Relaxed structures: Sr(111) on Mo2C(110) (ζ-Fe2N structure)

The metal film is strained to fit the substrate, and the learned potential PET-MAD placed it. DFT then relaxed the substrate's upper half and the film's two nearest planes, with the rest of the film rigid.

The strained film alone (32 Sr atoms), relaxed in r2SCAN+rVV10:
32
Lattice="-7.6644 0 0 0 -15.5924 0 0 0 33.7107" pbc="T T F"
Sr -6.658 -2.269 17.629
Sr -2.824 -0.31 17.621
Sr -6.596 -10.062 17.732
Sr -2.764 -8.109 17.731
Sr -6.633 -13.998 17.762
Sr -2.786 -12.043 17.787
Sr -6.621 -6.128 17.783
Sr -2.804 -4.172 17.768
Sr -1.23 -13.963 21.209
Sr -5.068 -12.016 21.208
Sr -1.215 -10.053 21.194
Sr -5.047 -8.116 21.195
Sr -1.238 -6.153 21.21
Sr -5.066 -4.206 21.211
Sr -1.195 -2.244 21.156
Sr -5.024 -0.331 21.155
Sr -3.522 -13.955 24.715
Sr -7.354 -12.006 24.715
Sr -3.522 -10.056 24.715
Sr -7.354 -8.107 24.715
Sr -3.522 -6.158 24.715
Sr -7.354 -4.209 24.715
Sr -3.522 -2.26 24.715
Sr -7.354 -0.311 24.715
Sr -6.077 -13.955 28.217
Sr -2.245 -12.006 28.217
Sr -6.077 -10.057 28.217
Sr -2.245 -8.107 28.217
Sr -6.077 -6.158 28.217
Sr -2.245 -4.209 28.217
Sr -6.077 -2.26 28.217
Sr -2.245 -0.311 28.217

The substrate's slab alone (36 C and 72 Mo atoms), relaxed in r2SCAN+rVV10:
108
Lattice="-7.6644 0 0 0 -15.5924 0 0 0 33.7107" pbc="T T F"
Mo -7.199 -15.204 5.5
Mo -3.366 -13.383 5.5
Mo -7.199 -10.007 5.5
Mo -3.366 -8.186 5.5
Mo -7.199 -4.809 5.5
Mo -3.366 -2.988 5.5
C -6.528 -11.805 5.952
C -2.696 -11.583 5.951
C -6.528 -6.607 5.952
C -2.696 -6.386 5.951
C -6.528 -1.41 5.952
C -2.696 -1.188 5.951
Mo -0.825 -12.48 6.356
Mo -4.656 -10.909 6.356
Mo -0.825 -7.283 6.356
Mo -4.656 -5.712 6.356
Mo -0.825 -2.085 6.356
Mo -4.656 -0.514 6.356
Mo -1.97 -15.218 7.127
Mo -5.802 -13.369 7.127
Mo -1.97 -10.021 7.127
Mo -5.802 -8.171 7.127
Mo -1.97 -4.823 7.127
Mo -5.802 -2.974 7.127
C -3.885 -14.3 7.166
C -0.053 -14.287 7.166
C -3.885 -9.102 7.166
C -0.053 -9.089 7.166
C -3.885 -3.905 7.166
C -0.053 -3.892 7.166
Mo -3.101 -12.562 8.102
Mo -6.932 -10.827 8.102
Mo -3.101 -7.365 8.102
Mo -6.932 -5.63 8.102
Mo -3.101 -2.167 8.102
Mo -6.932 -0.432 8.102
Mo -4.404 -15.2 8.992
Mo -0.571 -13.386 8.992
Mo -4.404 -10.002 8.992
Mo -0.571 -8.189 8.992
Mo -4.404 -4.805 8.992
Mo -0.571 -2.992 8.992
Mo -5.556 -12.579 9.909
Mo -1.724 -10.809 9.909
Mo -5.556 -7.382 9.909
Mo -1.724 -5.612 9.909
Mo -5.556 -2.185 9.909
Mo -1.724 -0.414 9.909
C -7.485 -11.694 9.95
C -3.652 -11.694 9.95
C -7.485 -6.497 9.95
C -3.652 -6.497 9.95
C -7.485 -1.299 9.95
C -3.652 -1.299 9.95
Mo -6.739 -15.172 10.863
C -4.806 -14.298 10.861
C -0.974 -14.288 10.861
Mo -2.907 -13.414 10.862
Mo -6.739 -9.975 10.863
C -4.806 -9.1 10.861
C -0.974 -9.091 10.861
Mo -2.907 -8.217 10.862
Mo -6.739 -4.777 10.863
C -4.806 -3.903 10.861
C -0.974 -3.894 10.861
Mo -2.907 -3.019 10.862
Mo -0.233 -12.599 11.817
Mo -4.065 -10.79 11.817
Mo -0.233 -7.401 11.817
Mo -4.065 -5.593 11.817
Mo -0.233 -2.204 11.817
Mo -4.065 -0.395 11.817
Mo -1.534 -15.161 12.701
Mo -5.367 -13.425 12.701
Mo -1.534 -9.963 12.701
Mo -5.367 -8.228 12.701
Mo -1.534 -4.766 12.701
Mo -5.367 -3.03 12.701
C -4.584 -11.689 13.639
C -0.752 -11.699 13.64
C -4.584 -6.492 13.639
C -0.752 -6.502 13.64
C -4.584 -1.295 13.639
C -0.752 -1.304 13.64
Mo -2.666 -12.62 13.686
Mo -6.498 -10.77 13.687
Mo -2.666 -7.422 13.686
Mo -6.498 -5.572 13.687
Mo -2.666 -2.225 13.686
Mo -6.498 -0.375 13.687
Mo -3.814 -15.075 14.452
Mo -7.647 -13.511 14.452
Mo -3.814 -9.878 14.452
Mo -7.647 -8.313 14.452
Mo -3.814 -4.681 14.452
Mo -7.647 -3.116 14.452
C -5.775 -14.405 14.859
C -1.943 -14.181 14.859
C -5.775 -9.207 14.859
C -1.943 -8.984 14.859
C -5.775 -4.01 14.859
C -1.943 -3.787 14.859
Mo -5.102 -12.606 15.306
Mo -1.271 -10.783 15.306
Mo -5.102 -7.409 15.306
Mo -1.271 -5.586 15.306
Mo -5.102 -2.211 15.306
Mo -1.271 -0.388 15.306

The strained film alone (32 Sr atoms), relaxed in r2SCAN+rVV10:
32
Lattice="-7.6644 0 0 0 -15.5924 0 0 0 33.7107" pbc="T T F"
Sr -0.763 -13.858 17.338
Sr -4.595 -11.909 17.338
Sr -0.763 -9.96 17.338
Sr -4.595 -8.011 17.338
Sr -0.763 -6.062 17.338
Sr -4.595 -4.112 17.338
Sr -0.763 -2.163 17.338
Sr -4.595 -0.214 17.338
Sr -3.022 -13.853 20.766
Sr -6.855 -11.904 20.766
Sr -3.022 -9.954 20.766
Sr -6.855 -8.005 20.766
Sr -3.022 -6.056 20.766
Sr -6.855 -4.107 20.766
Sr -3.022 -2.158 20.766
Sr -6.855 -0.209 20.766
Sr -5.277 -13.86 24.273
Sr -1.444 -11.911 24.273
Sr -5.277 -9.962 24.273
Sr -1.444 -8.013 24.273
Sr -5.277 -6.064 24.273
Sr -1.444 -4.115 24.273
Sr -5.277 -2.166 24.273
Sr -1.444 -0.217 24.273
Sr -0.167 -13.86 27.775
Sr -3.999 -11.911 27.775
Sr -0.167 -9.962 27.775
Sr -3.999 -8.013 27.775
Sr -0.167 -6.064 27.775
Sr -3.999 -4.115 27.775
Sr -0.167 -2.166 27.775
Sr -3.999 -0.217 27.775
